Relaxed point defects in Sr2AuP (P21/m)

Each is one defect in a periodic cell, named by the atoms that it adds and removes. Nearby atoms may have rearranged, and its site needn't be the most stable one. Unless it was free, the lattice is the bulk crystal's, which may come from another functional.

Mo in place of one P atom (Au12MoP11Sr24, charge +1, atomic moments summing to 3.3 μB), relaxed in r2SCAN+rVV10:
48
Lattice="6.1249 -9.3184 0.0016 -8.8996 0 7.6933 -9.4753 0 -7.6982" pbc="T T T"
Sr -4.969 -5.853 -7.145
Au -7.9 -1.104 -6.036
P -6.188 -8.151 -5.431
P -6.211 -3.47 -5.444
Sr -9.306 -3.492 -4.371
Sr -3.187 -3.513 -4.324
Sr -3.342 -8.154 -4.246
Sr -6.357 -5.815 -3.356
Sr -12.487 -1.191 -3.346
Sr -6.256 -1.234 -3.263
Sr -0.186 -5.723 -3.203
P -9.418 -5.81 -2.323
P -3.351 -5.825 -2.255
P -9.458 -1.204 -2.255
P -3.273 -1.18 -2.248
Au -1.333 -8.169 -1.685
Au -13.626 -3.607 -1.612
Au -7.514 -3.472 -1.597
Au -7.473 -8.142 -1.523
Au -1.358 -3.4 -1.533
Sr -10.609 -8.149 -0.732
Sr -10.606 -3.534 -0.55
Sr -4.446 -8.181 -0.49
Sr 1.651 -8.155 -0.541
Sr -4.45 -3.493 -0.504
Sr -13.854 -1.269 0.403
Sr -1.678 -5.841 0.495
Sr -7.722 -5.741 0.46
Sr -7.825 -1.132 0.509
Sr -1.619 -1.106 0.556
Au 1.338 -5.807 1.538
Au -4.768 -5.836 1.58
Au -10.926 -1.227 1.58
Au -4.797 -1.182 1.553
Au -10.672 -5.866 1.691
Mo -9.177 -8.141 2.205
P -9.035 -3.517 2.246
P -2.805 -3.471 2.237
P -2.81 -8.139 2.293
Sr 0.21 -8.159 3.293
Sr -5.96 -3.52 3.305
Sr -5.82 -8.179 3.366
Sr -2.933 -5.806 4.298
Sr -9.08 -1.175 4.324
P -6.062 -5.807 5.421
P -6.102 -1.198 5.357
Au -4.128 -8.142 6.098
Sr -7.214 -3.489 7.168

Mo in place of one P atom (Au12MoP11Sr24, charge -1, atomic moments summing to 3.1 μB), relaxed in r2SCAN+rVV10:
48
Lattice="6.1249 -9.3184 0.0016 -8.8996 0 7.6933 -9.4753 0 -7.6982" pbc="T T T"
Sr -5.016 -5.855 -7.153
Au -8.011 -0.998 -6.074
P -6.219 -8.162 -5.462
P -6.18 -3.543 -5.426
Sr -3.172 -3.558 -4.353
Sr -9.296 -3.454 -4.397
Sr -3.313 -8.165 -4.247
Sr -6.365 -5.851 -3.331
Sr -12.481 -1.176 -3.329
Sr -6.264 -1.248 -3.309
P -9.426 -5.786 -2.337
P -9.482 -1.218 -2.25
P -3.282 -1.219 -2.27
P -3.381 -5.827 -2.233
Au -1.286 -8.154 -1.713
Au -13.626 -3.575 -1.607
Au -7.525 -3.477 -1.6
Au -1.372 -3.427 -1.551
Au -7.436 -8.169 -1.457
Sr -10.569 -8.145 -0.678
Sr 1.644 -8.151 -0.606
Sr -4.458 -8.183 -0.473
Sr -10.605 -3.561 -0.523
Sr -4.477 -3.491 -0.515
Sr 1.658 -3.461 -0.497
Sr -1.671 -5.85 0.487
Sr -7.731 -5.75 0.495
Sr -13.87 -1.284 0.46
Sr -7.803 -1.108 0.488
Sr -1.653 -1.118 0.528
Au 1.327 -5.821 1.547
Au -4.793 -1.145 1.544
Au -10.776 -5.991 1.634
Au -4.756 -5.823 1.58
Au -10.904 -1.244 1.571
Mo -9.033 -8.153 2.25
P -8.949 -3.451 2.248
P -2.804 -3.458 2.247
P -2.805 -8.129 2.326
Sr 0.221 -8.15 3.329
Sr -5.95 -3.492 3.306
Sr -5.847 -8.171 3.366
Sr -2.927 -5.788 4.315
Sr -9.079 -1.178 4.332
Sr -9.08 -5.715 4.427
P -6.069 -5.773 5.415
P -6.105 -1.2 5.363
Au -4.096 -8.126 6.101

Mo in place of one P atom (Au12MoP11Sr24, charge -3, atomic moments summing to 2.4 μB), loosely relaxed in r2SCAN+rVV10:
48
Lattice="6.1249 -9.3184 0.0016 -8.8996 0 7.6933 -9.4753 0 -7.6982" pbc="T T T"
Sr -5.016 -5.877 -7.155
Au -8.066 -0.982 -6.119
P -6.227 -8.165 -5.469
P -6.146 -3.579 -5.427
Sr -3.161 -3.609 -4.373
Sr -9.289 -3.424 -4.412
Sr -3.325 -8.181 -4.181
Sr -6.346 -5.85 -3.326
Sr -6.269 -1.27 -3.324
Sr -12.484 -1.159 -3.305
P -9.405 -5.76 -2.404
P -3.29 -1.224 -2.306
P -3.394 -5.826 -2.183
P -9.499 -1.227 -2.213
Au -1.266 -8.15 -1.718
Au -13.603 -3.557 -1.593
Au -7.509 -3.48 -1.592
Au -7.407 -8.161 -1.461
Au -1.357 -3.442 -1.545
Sr -10.537 -8.112 -0.74
Sr 1.638 -8.144 -0.616
Sr -10.573 -3.597 -0.498
Sr -4.476 -3.483 -0.513
Sr -4.467 -8.185 -0.423
Sr -1.675 -5.859 0.506
Sr -7.72 -5.755 0.496
Sr -13.859 -1.256 0.483
Sr -7.804 -1.098 0.493
Sr -1.67 -1.104 0.518
Au 1.333 -5.808 1.547
Au -4.784 -1.138 1.538
Au -10.822 -6.061 1.592
Au -4.749 -5.811 1.592
Au -10.896 -1.268 1.579
Mo -9.168 -8.189 2.233
P -8.892 -3.434 2.272
P -2.8 -3.43 2.26
P -2.803 -8.13 2.379
Sr -5.907 -8.164 3.341
Sr 0.238 -8.142 3.306
Sr -5.934 -3.481 3.317
Sr -2.923 -5.777 4.316
Sr -9.074 -1.182 4.336
Sr -9.095 -5.716 4.422
P -6.093 -5.768 5.4
P -6.097 -1.193 5.355
Au -4.089 -8.125 6.066
Sr -7.235 -3.437 7.207

Mo in place of one P atom (Au12MoP11Sr24, charge -2, atomic moments summing to 2.1 μB), relaxed in r2SCAN+rVV10:
48
Lattice="6.1249 -9.3184 0.0016 -8.8996 0 7.6933 -9.4753 0 -7.6982" pbc="T T T"
Sr -5.006 -5.872 -7.16
Au -8.071 -0.994 -6.093
P -6.218 -8.165 -5.475
P -6.165 -3.558 -5.438
Sr -3.176 -3.592 -4.374
Sr -9.298 -3.433 -4.411
Sr -3.324 -8.175 -4.207
Sr -6.341 -5.851 -3.34
Sr -6.276 -1.265 -3.323
Sr -12.468 -1.164 -3.325
P -9.413 -5.774 -2.378
P -3.289 -1.211 -2.294
P -3.38 -5.826 -2.197
P -9.49 -1.219 -2.218
Au -1.286 -8.158 -1.697
Au -13.614 -3.552 -1.598
Au -7.512 -3.484 -1.594
Au -1.366 -3.441 -1.56
Au -7.416 -8.164 -1.48
Sr -10.547 -8.132 -0.725
Sr 1.645 -8.149 -0.606
Sr -4.466 -8.181 -0.45
Sr -10.591 -3.584 -0.5
Sr -4.477 -3.488 -0.519
Sr 1.653 -3.445 -0.486
Sr -1.675 -5.852 0.511
Sr -7.73 -5.755 0.491
Sr -13.884 -1.253 0.475
Sr -7.808 -1.11 0.506
Sr -1.65 -1.116 0.525
Au 1.331 -5.817 1.543
Au -4.789 -1.149 1.541
Au -10.83 -6.024 1.585
Au -4.762 -5.812 1.591
Au -10.914 -1.248 1.582
Mo -9.188 -8.159 2.226
P -2.818 -3.454 2.251
P -8.921 -3.442 2.263
P -2.809 -8.132 2.353
Sr -5.904 -8.163 3.342
Sr 0.228 -8.152 3.322
Sr -5.956 -3.49 3.313
Sr -2.93 -5.79 4.319
Sr -9.072 -1.175 4.336
Sr -9.109 -5.725 4.406
P -6.103 -5.782 5.403
P -6.094 -1.204 5.361
Au -4.099 -8.134 6.072

Mo in place of one P atom (Au12MoP11Sr24, atomic moments summing to 2.9 μB), relaxed in r2SCAN+rVV10:
48
Lattice="6.1249 -9.3184 0.0016 -8.8996 0 7.6933 -9.4753 0 -7.6982" pbc="T T T"
Sr -5.009 -5.851 -7.148
Au -7.985 -1.028 -6.068
P -6.206 -8.159 -5.424
P -6.195 -3.511 -5.434
Sr -9.302 -3.464 -4.388
Sr -3.174 -3.539 -4.354
Sr -3.303 -8.163 -4.278
Sr -6.354 -5.825 -3.337
Sr -12.473 -1.178 -3.336
Sr -6.254 -1.241 -3.305
P -9.418 -5.809 -2.313
P -3.359 -5.831 -2.256
P -9.462 -1.201 -2.253
P -3.277 -1.204 -2.262
Au -1.313 -8.17 -1.692
Au -13.627 -3.579 -1.607
Au -7.523 -3.465 -1.606
Au -1.37 -3.425 -1.559
Au -7.467 -8.149 -1.49
Sr -10.606 -8.158 -0.679
Sr 1.646 -8.162 -0.572
Sr -4.453 -8.169 -0.493
Sr -10.602 -3.549 -0.53
Sr -4.476 -3.492 -0.521
Sr 1.653 -3.461 -0.497
Sr -13.87 -1.275 0.445
Sr -1.67 -5.844 0.487
Sr -7.716 -5.726 0.484
Sr -7.802 -1.127 0.503
Sr -1.648 -1.127 0.548
Au -10.748 -5.962 1.623
Au -4.754 -5.819 1.579
Au 1.329 -5.815 1.55
Au -10.909 -1.223 1.571
Au -4.797 -1.171 1.558
Mo -9.025 -8.15 2.215
P -8.979 -3.472 2.248
P -2.799 -8.131 2.299
P -2.825 -3.477 2.253
Sr 0.203 -8.16 3.322
Sr -5.96 -3.507 3.318
Sr -5.818 -8.164 3.373
Sr -2.929 -5.804 4.318
Sr -9.075 -1.172 4.332
Sr -9.089 -5.736 4.426
P -6.082 -5.793 5.429
P -6.1 -1.195 5.376
Au -4.12 -8.137 6.111

Mo in place of one P atom (Au12MoP11Sr24, charge +2, atomic moments summing to 4 μB), loosely relaxed in r2SCAN+rVV10:
48
Lattice="6.1249 -9.3184 0.0016 -8.8996 0 7.6933 -9.4753 0 -7.6982" pbc="T T T"
Sr -4.989 -5.858 -7.153
Au -7.852 -1.151 -5.994
P -6.202 -8.139 -5.424
P -6.217 -3.437 -5.445
Sr -9.306 -3.51 -4.352
Sr -3.368 -8.154 -4.269
Sr -3.187 -3.499 -4.298
Sr -6.365 -5.803 -3.352
Sr -12.501 -1.188 -3.352
Sr -6.252 -1.276 -3.187
Sr -0.192 -5.653 -3.144
P -9.412 -5.831 -2.314
P -3.356 -5.838 -2.258
P -9.443 -1.184 -2.261
P -3.262 -1.181 -2.238
Au -1.365 -8.162 -1.714
Au -13.618 -3.626 -1.624
Au -7.515 -3.474 -1.597
Au -7.519 -8.145 -1.532
Au -1.36 -3.364 -1.512
Sr -10.632 -8.159 -0.722
Sr -10.589 -3.522 -0.585
Sr -4.478 -8.182 -0.49
Sr 1.643 -8.154 -0.549
Sr -4.441 -3.503 -0.494
Sr -7.682 -5.714 0.409
Sr -13.833 -1.312 0.354
Sr -1.68 -5.828 0.488
Sr -7.816 -1.145 0.504
Sr -1.63 -1.089 0.564
Au 1.328 -5.809 1.534
Au -4.796 -1.177 1.542
Au -4.75 -5.84 1.585
Au -10.923 -1.239 1.571
Au -10.622 -5.829 1.692
Mo -9.213 -8.143 2.232
P -9.06 -3.553 2.228
P -2.795 -3.469 2.247
P -2.8 -8.144 2.264
Sr 0.203 -8.165 3.293
Sr -5.945 -3.516 3.298
Sr -5.791 -8.177 3.369
Sr -2.928 -5.826 4.295
Sr -9.078 -1.174 4.311
P -6.055 -5.803 5.425
P -6.106 -1.198 5.357
Au -4.136 -8.146 6.102
Sr -7.208 -3.485 7.159
